Relaxed surfaces of Ba3Ir (Cmcm)

Miller indices refer to the conventional cell with roughly a = 4.5 Å, b = 14.3 Å, c = 10.3 Å. A slab's termination, or an adsorbate's site, needn't be the most stable one. Unless it was free, the lattice is the bulk crystal's, which may come from another functional.

A (010) slab (12 Ba and 4 Ir atoms), relaxed in r2SCAN+rVV10:
16
Lattice="4.3312 0 0 0 10.3257 0 0 0 27.7747" pbc="T T F"
Ba 0 7.744 7.91
Ba 2.166 0.81 8.782
Ba 2.166 4.353 8.782
Ir 2.166 7.744 9.986
Ir 0 2.581 10.316
Ba 0 5.942 11.588
Ba 0 9.547 11.588
Ba 2.166 2.581 12.49
Ba 2.166 7.744 15.285
Ba 0 0.779 16.186
Ba 0 4.384 16.186
Ir 0 7.744 17.459
Ir 2.166 2.581 17.789
Ba 2.166 5.973 18.993
Ba 2.166 9.515 18.993
Ba 0 2.581 19.864
